Relaxed structures from a DFT study of these cases:
- an O vacancy with added F near the interface of amorphous HfO2 on amorphous InGaZnO4
- an O vacancy near the interface of amorphous HfO2 on amorphous InGaZnO4

They can include metastable forms and reference structures, such as a clean host or a free molecule. Learned potentials proposed many of the starting structures, and made any amorphous part.

A periodic cell (Ga20Hf40In20O159Zn20, charge +1, net moment 1 μB), relaxed in HSE06:
259
Lattice="11 0 0 0 11 0 0 0 26.3517" pbc="T T T"
O 7.865 1.069 0.039
O 6.049 8.443 0.079
In 1.694 9.369 0.23
O 4.341 5.766 0.431
O 5.159 0.125 0.479
Ga 0.867 4.372 0.729
O 3.413 8.331 0.665
In 9.502 2.189 0.883
O 10.391 5.655 0.884
Zn 5.224 2.058 1.004
O 0.178 8.03 1.118
O 7.655 9.809 1.505
Zn 6.981 7.546 1.574
O 7.187 5.47 1.666
In 4.825 9.611 1.818
In 1.89 1.083 1.937
In 9.7 9.601 1.87
O 0.747 10.343 1.861
O 0.802 2.9 2.014
O 1.839 5.423 1.98
Zn 7.262 0.62 2.064
O 3.66 2.191 2.223
Ga 8.997 5.552 2.225
In 3.616 6.659 2.188
O 8.782 7.491 2.312
O 6.62 2.465 2.363
Ga 0.635 6.817 2.453
O 9.245 0.919 2.647
O 9.242 3.708 2.626
O 5.345 7.791 2.752
O 3.211 10.486 2.841
Zn 2.951 3.827 2.896
Zn 6.172 4.264 2.852
O 1.97 7.868 3.123
O 5.867 10.883 3.408
O 4.509 4.959 3.465
O 10.462 5.97 3.632
Ga 1.638 9.658 3.576
Zn 4.251 0.974 3.726
Zn 8.15 2.5 3.83
In 0.114 3.902 3.794
O 10.298 9.345 3.929
O 1.234 0.646 4.104
O 7.66 6.011 4.497
In 9.109 7.642 4.505
In 10.207 0.424 4.592
O 2.009 4.055 4.59
In 5.795 7.192 4.697
Ga 6.852 10.403 4.857
O 3.694 6.906 4.981
O 7.269 8.664 4.984
O 6.806 3.27 5.082
O 8.202 0.676 5.245
O 10.221 2.676 5.18
O 3.772 1.72 5.433
O 2.079 9.486 5.443
In 3.631 4.901 5.546
Ga 7.273 4.849 5.869
In 2.041 0.651 6.093
Zn 5.471 2.17 6.1
Ga 3.03 8.092 6.168
O 5.65 5.651 6.294
O 6.028 0.12 6.358
O 9.933 7.557 6.441
O 10.988 10.804 6.504
Zn 0.395 8.858 6.72
O 4.756 8.561 6.763
Ga 10.635 3.099 6.926
Ga 7.799 1.006 7.092
O 0.127 4.811 7.341
O 8.37 4.928 7.345
O 1.825 7.512 7.413
Ga 9.803 6.112 7.522
Ga 4.917 10.219 7.518
O 1.009 1.973 7.614
O 3.284 4.567 7.573
Zn 5.607 7.037 7.681
O 6.505 2.23 7.773
O 9.222 2.197 7.76
O 3.184 10.818 7.755
Zn 1.75 5.69 8.095
O 8.533 10.667 8.129
In 10.464 0.474 8.457
O 7.238 7.344 8.655
In 7.767 3.533 8.921
O 0.662 9.632 8.852
Zn 2.128 2.417 9.064
O 5.806 10.468 9.084
Ga 4.263 4.624 9.202
O 4.537 6.575 9.22
In 7.604 9.241 9.239
O 10.385 6.665 9.259
Ga 2.437 10.098 9.296
Zn 5.569 1.48 9.493
O 3.965 2.759 9.556
O 6.105 4.583 9.801
Ga 0.006 8.309 9.956
O 2.496 5.503 10.132
O 3.675 9.028 10.13
O 9.343 3.967 10.194
O 2.065 0.543 10.331
O 7.278 2.084 10.439
O 10.157 1.02 10.487
In 6.379 6.611 10.479
Ga 3.264 7.217 10.54
O 9.366 8.949 10.51
Ga 9.734 5.665 10.693
O 1.435 2.988 10.854
O 1.445 7.952 11.064
O 6.613 8.838 11.108
Ga 5.032 9.908 11.167
O 4.99 0.758 11.277
In 8.291 0.485 11.354
O 8.231 6.314 11.498
In 3.305 1.879 11.567
In 10.478 2.942 11.609
Zn 0.678 0.259 11.66
Ga 1.882 4.622 11.713
O 0.045 5.12 11.86
O 4.664 6.735 11.863
Zn 6.661 2.946 12.029
O 3.575 3.912 12.178
In 8.726 8.246 12.37
O 0.015 9.735 12.61
Ga 4.595 5.214 12.863
Ga 1.02 8.152 12.933
O 4.492 9.517 12.901
O 7.362 1.376 13.033
O 10.674 1.507 13.093
O 2.451 0.919 13.235
O 6.243 4.38 13.184
O 2.033 6.5 13.325
O 10.4 7.277 13.301
O 1.227 3.795 13.568
Zn 7.845 5.7 13.708
O 7.386 7.611 13.743
Zn 5.654 8.285 13.709
O 9.387 4.489 14.004
Zn 10.18 10.7 13.985
Hf 0.171 5.529 14.101
Zn 3.26 10.285 14.114
Hf 1.281 2.035 14.464
O 1.858 8.746 14.583
O 4.29 5.502 14.678
Hf 7.062 1.041 14.931
Hf 2.983 7.088 15.214
O 8.708 10.88 15.215
O 5.368 2.258 15.274
O 4.739 8.123 15.438
O 0.434 0.209 15.484
Hf 5.603 4.24 15.502
O 7.303 5.154 15.642
O 1.633 5.635 15.792
O 5.791 10.754 15.807
O 8.206 2.371 15.858
O 2.664 2.454 15.921
O 10.911 2.707 15.907
O 10.192 5.965 15.903
O 3.061 10.678 16.01
Hf 9.137 4.257 16.158
Hf 9.779 1.108 16.527
Hf 4.289 1.121 16.681
Hf 1.262 9.676 16.677
O 7.479 7.768 16.939
Hf 5.9 9.017 16.995
O 2.352 7.84 17.08
O 10.737 8.221 17.118
O 5.333 4.399 17.415
Hf 0.559 6.376 17.408
Hf 1.645 3.269 17.533
O 10.822 4.289 17.648
O 10.147 10.555 17.761
O 5.796 1.525 18.03
O 8.266 4.617 17.969
O 5.092 7.503 18.098
Hf 8.944 8.672 18.129
Hf 6.75 6.083 18.203
O 9.25 1.924 18.306
O 3.374 2.249 18.318
O 7.396 10.025 18.265
O 4.748 10.112 18.423
O 1.999 10.26 18.376
O 2.047 5.093 18.54
O 0.9 1.909 18.723
Hf 3.457 8.512 19.042
Hf 5.164 3.233 19.193
Hf 9.755 3.721 19.295
O 10.551 6.134 19.309
O 8.102 7.165 19.284
Hf 6.232 0.26 19.675
Hf 9.82 0.401 19.653
O 1.623 7.749 19.679
Hf 2.509 0.803 19.752
O 5.811 5.281 19.776
O 9.966 9.092 19.898
O 6.78 2.506 20.192
O 4.513 1.277 20.386
Hf 1.337 5.749 20.351
O 8.102 0.046 20.643
O 8.602 4.73 20.552
O 2.948 9.915 20.61
O 0.559 0.173 20.695
O 0.351 4.041 20.718
O 4.202 7.625 20.697
O 9.695 2.152 20.773
O 4.114 3.839 20.813
Hf 9.23 6.617 20.953
Hf 0.755 9.097 21.046
O 2.238 2.03 21.389
O 5.96 9.957 21.414
Hf 4.63 5.738 21.61
O 0.125 7.05 21.734
Hf 7.441 3.581 21.762
Hf 0.355 2.273 21.901
O 7.922 7.841 21.861
O 2.493 5.921 21.973
Hf 4.085 2.344 22.337
O 6.474 5.252 22.319
Hf 4.162 9.23 22.267
Hf 7.884 9.796 22.316
O 10.058 9.593 22.528
O 2.059 8.683 22.595
O 3.996 0.235 22.843
O 6.112 2.436 22.896
O 8.921 5.655 22.869
O 5.071 7.423 23.102
O 4.122 4.308 23.222
O 8.653 2.948 23.252
Hf 1.513 6.962 23.444
O 0.586 0.853 23.466
O 0.362 3.426 23.544
Hf 7.223 6.773 23.573
O 8.482 0.162 23.934
O 7.244 8.82 24.061
O 3.23 2.129 24.3
Hf 10.357 10.451 24.35
Hf 9.666 4.442 24.359
O 3.931 9.29 24.505
O 6.089 0.338 24.581
Hf 7.28 2.015 24.581
O 0.064 6.052 24.587
O 2.936 6.363 24.689
Hf 4.095 0.261 24.873
O 5.87 5.883 24.897
O 0.591 8.667 24.882
Hf 1.176 2.081 25.025
Hf 3.979 4.388 25.184
O 8.473 6.385 25.259
Hf 4.55 7.453 25.329
O 8.229 3.613 25.622
O 5.545 3.111 25.741
Hf 7.258 10.047 25.764
O 10.753 0.825 25.909
Hf 10.141 7.317 25.856
O 9.274 9.28 25.853
O 10.725 3.366 25.955
O 2.239 3.721 26.004
O 2.352 0.423 26.126
Zn 6.851 4.857 26.224

A periodic cell (Ga20Hf40In20O159Zn20), relaxed in HSE06:
259
Lattice="11 0 0 0 11 0 0 0 26.3517" pbc="T T T"
O 7.884 1.073 0.059
O 6.048 8.42 0.107
In 1.712 9.331 0.236
O 4.351 5.732 0.428
O 5.186 0.097 0.476
Ga 0.86 4.334 0.723
O 3.427 8.294 0.662
In 9.561 2.129 0.908
O 10.389 5.61 0.879
Zn 5.242 2.031 1.009
O 0.194 7.98 1.126
O 7.663 9.787 1.513
Zn 6.979 7.492 1.579
O 7.19 5.423 1.669
In 4.852 9.571 1.81
In 1.899 1.042 1.923
In 9.708 9.552 1.874
O 0.761 10.296 1.863
O 0.768 2.84 1.991
O 1.841 5.372 1.982
Zn 7.282 0.6 2.07
O 3.659 2.158 2.211
Ga 9.001 5.506 2.221
In 3.628 6.618 2.184
O 8.782 7.446 2.309
O 6.612 2.421 2.396
Ga 0.649 6.774 2.464
O 9.273 0.861 2.649
O 9.239 3.664 2.635
O 5.349 7.749 2.764
O 3.23 10.45 2.826
Zn 2.973 3.795 2.898
Zn 6.195 4.226 2.889
O 1.991 7.825 3.118
O 5.873 10.841 3.398
O 4.519 4.92 3.471
O 10.467 5.924 3.627
Ga 1.669 9.618 3.572
Zn 4.267 0.944 3.715
In 0.118 3.854 3.791
Zn 8.165 2.453 3.861
O 10.296 9.289 3.929
O 1.25 0.598 4.096
O 7.653 5.965 4.499
In 9.107 7.591 4.511
In 10.221 0.366 4.591
O 2.014 4.007 4.579
In 5.787 7.152 4.715
Ga 6.859 10.36 4.844
O 3.686 6.848 4.986
O 7.272 8.621 4.974
O 6.804 3.234 5.09
O 8.204 0.643 5.221
O 10.225 2.615 5.166
O 3.78 1.698 5.416
O 2.095 9.435 5.436
In 3.628 4.846 5.564
Ga 7.273 4.81 5.882
In 2.054 0.608 6.084
Zn 5.474 2.124 6.112
Ga 3.033 8.038 6.173
O 6.028 0.079 6.337
O 5.648 5.605 6.302
O 9.943 7.49 6.437
O 0 10.751 6.492
O 4.77 8.505 6.749
Zn 0.395 8.802 6.72
Ga 10.648 3.032 6.917
Ga 7.808 0.946 7.082
O 0.141 4.748 7.292
O 8.378 4.864 7.343
O 1.83 7.448 7.409
Ga 9.815 6.043 7.525
Ga 4.941 10.164 7.51
O 1.03 1.916 7.593
O 3.286 4.502 7.586
O 9.231 2.136 7.748
Zn 5.62 6.993 7.697
O 3.21 10.776 7.721
O 6.522 2.169 7.779
O 8.544 10.567 8.047
Zn 1.741 5.625 8.116
In 10.445 0.398 8.454
O 7.268 7.282 8.631
O 0.686 9.576 8.822
In 7.778 3.466 8.93
Zn 2.167 2.334 9.042
O 5.845 10.413 9.061
Ga 4.27 4.56 9.227
O 4.556 6.493 9.229
O 10.466 6.562 9.238
In 7.652 9.182 9.25
Ga 2.449 10.048 9.251
Zn 5.654 1.418 9.524
O 4.003 2.689 9.547
O 6.122 4.51 9.852
Ga 0.06 8.224 9.924
O 3.691 8.951 10.018
O 2.501 5.441 10.133
O 9.338 3.998 10.157
O 2.129 0.495 10.302
O 9.415 8.808 10.431
O 10.155 0.964 10.451
O 7.352 2.028 10.491
In 6.406 6.56 10.476
Ga 3.267 7.166 10.535
Ga 9.732 5.685 10.726
O 1.445 2.92 10.819
O 6.539 8.705 11.041
O 1.485 7.902 11.055
Ga 5.013 9.833 11.087
O 5.042 0.671 11.261
In 3.377 1.822 11.546
In 10.448 2.862 11.465
O 8.239 6.335 11.533
Zn 0.68 0.251 11.567
In 8.228 0.357 11.571
Ga 1.871 4.527 11.695
O 0.044 5.073 11.856
O 4.648 6.704 11.878
Zn 6.746 3.033 12.012
O 3.61 3.873 12.13
In 8.699 8.409 12.379
O 0.14 9.77 12.604
O 4.367 9.439 12.793
Ga 4.581 5.179 12.871
Ga 1.034 8.173 12.937
O 7.35 1.546 13.137
O 10.743 1.552 13.05
O 6.266 4.437 13.207
O 10.393 7.299 13.248
O 2.554 0.958 13.252
O 2.019 6.554 13.378
Zn 5.587 8.199 13.496
O 1.305 3.861 13.555
Zn 7.868 5.784 13.682
O 7.352 7.657 13.727
Zn 10.221 10.749 13.934
O 9.369 4.545 14.034
Hf 0.158 5.553 14.073
Zn 3.26 10.268 14.092
Hf 1.333 2.076 14.408
O 1.829 8.764 14.649
O 4.264 5.482 14.683
Hf 7.148 1.101 15
Hf 2.941 7.068 15.22
O 8.813 10.952 15.249
O 5.436 2.311 15.295
O 4.707 8.112 15.303
O 0.53 0.257 15.436
Hf 5.648 4.292 15.491
O 7.31 5.279 15.702
O 1.647 5.592 15.832
O 5.856 10.786 15.83
O 8.29 2.439 15.905
O 2.722 2.484 15.884
O 0.005 2.758 15.892
O 10.223 6.035 15.894
O 3.171 10.67 16
Hf 9.147 4.331 16.168
Hf 9.908 1.151 16.538
Hf 4.311 1.194 16.636
Hf 1.281 9.728 16.682
Hf 5.758 8.959 16.808
O 7.46 8.021 16.965
O 2.352 7.852 17.092
O 10.762 8.26 17.138
O 5.358 4.384 17.411
Hf 0.577 6.412 17.417
Hf 1.684 3.346 17.471
O 10.832 4.332 17.631
O 10.427 10.616 17.761
O 5.782 1.488 18.047
O 8.278 4.652 17.983
O 5.03 7.406 17.963
Hf 9.009 8.751 18.145
Hf 6.736 6.104 18.2
O 9.307 1.954 18.301
O 3.41 2.299 18.288
O 2.197 10.297 18.334
O 5.013 9.945 18.507
O 7.911 10.405 18.528
O 2.06 5.137 18.551
O 0.975 2.006 18.691
Hf 3.487 8.509 19.034
Hf 5.177 3.225 19.173
O 8.111 7.205 19.238
Hf 9.789 3.752 19.288
O 10.562 6.145 19.311
Hf 9.654 0.397 19.635
Hf 6.271 0.261 19.735
Hf 2.493 0.847 19.719
O 1.629 7.782 19.687
O 5.826 5.305 19.759
O 9.966 9.053 19.945
O 6.795 2.504 20.177
O 4.511 1.275 20.379
Hf 1.343 5.767 20.359
O 8.612 4.753 20.544
O 0.507 0.188 20.622
O 2.944 9.931 20.617
O 9.673 2.182 20.749
O 0.367 4.049 20.731
O 4.222 7.615 20.675
O 4.141 3.833 20.807
O 8.073 0.163 20.898
Hf 9.236 6.646 20.926
Hf 0.764 9.134 21.048
O 2.236 2.021 21.405
O 5.961 9.922 21.435
Hf 4.649 5.728 21.608
Hf 7.49 3.55 21.747
O 0.131 7.042 21.74
Hf 0.339 2.251 21.877
O 7.917 7.827 21.872
O 2.514 5.928 21.972
Hf 4.097 2.334 22.328
O 6.49 5.215 22.309
Hf 4.161 9.226 22.256
Hf 7.88 9.78 22.379
O 2.059 8.686 22.604
O 10.062 9.566 22.563
O 4.012 0.229 22.846
O 6.136 2.43 22.894
O 8.933 5.632 22.862
O 5.072 7.396 23.09
O 8.697 2.895 23.236
O 4.126 4.293 23.217
Hf 1.517 6.958 23.439
O 0.581 0.827 23.455
O 0.38 3.398 23.533
Hf 7.236 6.735 23.568
O 8.496 0.12 24.006
O 7.233 8.779 24.106
O 3.242 2.116 24.303
Hf 9.676 4.421 24.341
Hf 10.382 10.418 24.37
O 3.954 9.275 24.5
O 6.109 0.321 24.581
Hf 7.309 1.995 24.571
O 0.079 6.028 24.587
O 2.941 6.353 24.692
Hf 4.115 0.245 24.872
O 5.876 5.864 24.893
O 0.605 8.638 24.894
Hf 1.185 2.062 25.003
Hf 3.977 4.364 25.179
O 8.484 6.373 25.254
Hf 4.565 7.434 25.315
O 8.208 3.623 25.566
O 5.539 3.093 25.753
Hf 7.272 10.032 25.783
O 10.792 0.794 25.921
O 10.715 3.331 25.94
Hf 10.151 7.281 25.861
O 9.294 9.25 25.882
O 2.232 3.7 25.997
O 2.375 0.385 26.123
Zn 6.827 4.818 26.23

A periodic cell (Ga20Hf40In20O159Zn20, charge -1, net moment 1 μB), relaxed in HSE06:
259
Lattice="11 0 0 0 11 0 0 0 26.3517" pbc="T T T"
O 7.91 1.087 0.043
O 6.055 8.414 0.093
In 1.716 9.322 0.239
O 4.344 5.728 0.403
O 5.191 0.09 0.466
O 3.433 8.287 0.649
Ga 0.835 4.32 0.716
O 10.361 5.584 0.841
In 9.604 2.091 0.94
Zn 5.24 2.028 1.016
O 0.205 7.953 1.123
O 7.663 9.796 1.497
Zn 6.97 7.474 1.573
O 7.188 5.412 1.66
In 4.857 9.566 1.809
In 1.898 1.028 1.931
In 9.704 9.531 1.881
O 0.758 10.279 1.854
O 0.723 2.801 1.958
O 1.826 5.351 1.972
Zn 7.288 0.599 2.08
O 3.65 2.152 2.209
Ga 9 5.497 2.205
In 3.637 6.595 2.177
O 8.778 7.444 2.284
O 6.617 2.409 2.389
Ga 0.665 6.768 2.477
O 9.238 3.652 2.628
O 9.279 0.825 2.654
O 5.347 7.744 2.76
O 3.229 10.438 2.818
Zn 2.996 3.792 2.921
Zn 6.222 4.212 2.925
O 2.014 7.814 3.115
O 4.532 4.936 3.438
O 5.871 10.829 3.395
O 10.459 5.921 3.609
Ga 1.674 9.604 3.579
Zn 4.267 0.932 3.719
In 0.116 3.84 3.784
Zn 8.186 2.446 3.882
O 10.302 9.262 3.929
O 1.244 0.57 4.09
O 7.65 5.951 4.487
In 9.098 7.576 4.512
In 10.217 0.338 4.6
O 2.007 3.993 4.577
In 5.769 7.13 4.716
Ga 6.849 10.348 4.85
O 3.673 6.796 5.023
O 7.263 8.607 4.973
O 6.807 3.237 5.071
O 8.199 0.63 5.222
O 10.212 2.601 5.16
O 3.765 1.676 5.415
O 2.091 9.408 5.443
In 3.65 4.778 5.601
Ga 7.28 4.805 5.884
In 2.048 0.595 6.089
Zn 5.452 2.155 6.113
Ga 3.029 8.009 6.19
O 6.023 0.079 6.341
O 5.662 5.598 6.327
O 9.94 7.484 6.443
O -0.001 10.738 6.499
Zn 0.395 8.791 6.724
O 4.764 8.494 6.763
Ga 10.643 3.028 6.91
Ga 7.793 0.944 7.081
O 0.135 4.743 7.303
O 8.373 4.863 7.358
O 1.826 7.453 7.448
Ga 9.812 6.041 7.536
Ga 4.935 10.16 7.509
O 1.019 1.911 7.604
O 9.223 2.137 7.749
O 3.264 4.474 7.65
Zn 5.632 6.99 7.707
O 3.208 10.774 7.732
O 6.51 2.175 7.778
Zn 1.736 5.623 8.121
O 8.537 10.571 8.055
In 10.44 0.403 8.456
O 7.279 7.269 8.656
O 0.68 9.584 8.841
In 7.776 3.462 8.927
Zn 2.183 2.385 9.014
O 5.841 10.397 9.067
Ga 4.27 4.557 9.277
O 4.582 6.481 9.256
O 10.467 6.56 9.253
In 7.655 9.177 9.252
Ga 2.447 10.049 9.258
Zn 5.657 1.402 9.52
O 4.013 2.679 9.577
Ga 0.06 8.224 9.93
O 6.127 4.48 9.963
O 3.69 8.946 10.024
O 9.309 4.008 10.189
O 2.518 5.449 10.174
O 2.138 0.49 10.32
O 9.415 8.81 10.44
O 10.145 0.964 10.46
O 7.358 2.007 10.47
In 6.416 6.561 10.499
Ga 3.272 7.17 10.552
Ga 9.729 5.694 10.744
O 1.447 2.928 10.814
O 1.483 7.906 11.07
O 6.545 8.709 11.056
Ga 5.014 9.833 11.083
O 5.058 0.666 11.272
In 3.383 1.812 11.543
In 10.449 2.86 11.454
Zn 0.673 0.245 11.55
In 8.212 0.374 11.59
O 8.246 6.351 11.562
Ga 1.873 4.522 11.714
Zn 6.731 3.091 11.943
O 0.044 5.079 11.87
O 4.654 6.719 11.908
O 3.614 3.865 12.153
In 8.694 8.441 12.392
O 0.15 9.782 12.614
O 4.357 9.441 12.79
Ga 4.581 5.181 12.88
Ga 1.034 8.183 12.944
O 7.343 1.615 13.122
O 10.752 1.564 13.054
O 6.271 4.454 13.224
O 2.574 0.973 13.271
O 10.394 7.313 13.265
O 2.02 6.567 13.395
Zn 5.579 8.193 13.479
O 1.31 3.874 13.568
Zn 7.87 5.805 13.68
O 7.351 7.677 13.745
Zn 10.213 10.769 13.92
O 9.365 4.565 14.048
Hf 0.157 5.566 14.078
Zn 3.266 10.276 14.094
Hf 1.335 2.082 14.406
O 4.263 5.487 14.697
O 1.828 8.774 14.662
Hf 7.142 1.128 14.973
Hf 2.943 7.075 15.226
O 8.804 10.973 15.234
O 5.431 2.323 15.294
O 4.705 8.124 15.297
O 0.527 0.266 15.434
Hf 5.659 4.303 15.484
O 7.31 5.307 15.727
O 1.65 5.598 15.842
O 5.859 10.803 15.817
O 2.719 2.487 15.89
O 8.28 2.456 15.897
O -0.001 2.766 15.891
O 10.226 6.048 15.903
O 3.176 10.677 16.005
Hf 9.15 4.343 16.169
Hf 9.9 1.161 16.527
Hf 4.315 1.204 16.635
Hf 1.281 9.739 16.676
Hf 5.76 8.974 16.794
O 7.462 8.037 16.955
O 2.355 7.861 17.097
O 10.766 8.27 17.137
O 5.358 4.385 17.405
Hf 0.582 6.424 17.422
Hf 1.687 3.355 17.471
O 10.837 4.34 17.631
O 10.423 10.626 17.749
O 5.786 1.497 18.046
O 8.281 4.651 17.983
O 5.035 7.417 17.953
Hf 9.008 8.758 18.137
Hf 6.738 6.108 18.181
O 9.303 1.958 18.291
O 3.412 2.306 18.29
O 2.192 10.307 18.332
O 5.013 9.956 18.497
O 7.909 10.411 18.523
O 2.065 5.144 18.554
O 0.974 2.018 18.693
Hf 3.488 8.518 19.026
Hf 5.183 3.234 19.171
O 8.113 7.207 19.225
Hf 9.794 3.749 19.281
O 10.563 6.154 19.306
Hf 9.657 0.399 19.627
Hf 6.274 0.27 19.733
Hf 2.496 0.855 19.718
O 5.825 5.314 19.745
O 1.628 7.788 19.683
O 9.965 9.068 19.934
O 6.799 2.513 20.178
O 4.515 1.28 20.377
Hf 1.343 5.773 20.36
O 8.611 4.751 20.527
O 0.511 0.191 20.614
O 2.951 9.938 20.61
O 9.682 2.182 20.735
O 0.365 4.057 20.73
O 4.221 7.62 20.663
O 4.141 3.839 20.801
O 8.076 0.169 20.892
Hf 9.234 6.64 20.918
Hf 0.762 9.14 21.043
O 2.237 2.026 21.404
O 5.965 9.924 21.425
Hf 4.649 5.735 21.601
O 0.128 7.044 21.733
Hf 7.501 3.558 21.75
Hf 0.339 2.255 21.878
O 7.924 7.827 21.864
O 2.515 5.938 21.968
Hf 4.103 2.34 22.326
O 6.488 5.22 22.297
Hf 4.164 9.232 22.251
Hf 7.886 9.779 22.372
O 2.059 8.694 22.595
O 10.069 9.562 22.551
O 4.021 0.235 22.841
O 8.924 5.613 22.841
O 6.145 2.439 22.89
O 5.07 7.398 23.075
O 8.728 2.872 23.212
O 4.125 4.295 23.21
O 0.579 0.825 23.444
Hf 1.513 6.967 23.439
O 0.394 3.4 23.527
Hf 7.236 6.737 23.564
O 8.505 0.114 23.994
O 7.227 8.786 24.09
O 3.243 2.119 24.297
Hf 9.674 4.42 24.333
Hf 10.387 10.408 24.368
O 3.963 9.279 24.487
O 6.116 0.329 24.576
Hf 7.333 1.99 24.558
O 0.075 6.027 24.571
O 2.937 6.358 24.678
Hf 4.121 0.248 24.872
O 5.877 5.872 24.882
O 0.611 8.63 24.887
Hf 1.183 2.053 24.998
Hf 3.959 4.359 25.173
O 8.487 6.396 25.224
Hf 4.566 7.434 25.309
O 8.163 3.662 25.496
O 5.514 3.096 25.759
Hf 7.274 10.034 25.78
O 10.807 0.768 25.912
O 10.688 3.305 25.919
Hf 10.152 7.275 25.858
O 9.297 9.244 25.87
O 2.208 3.702 25.981
O 2.381 0.38 26.112
Zn 6.78 4.8 26.238
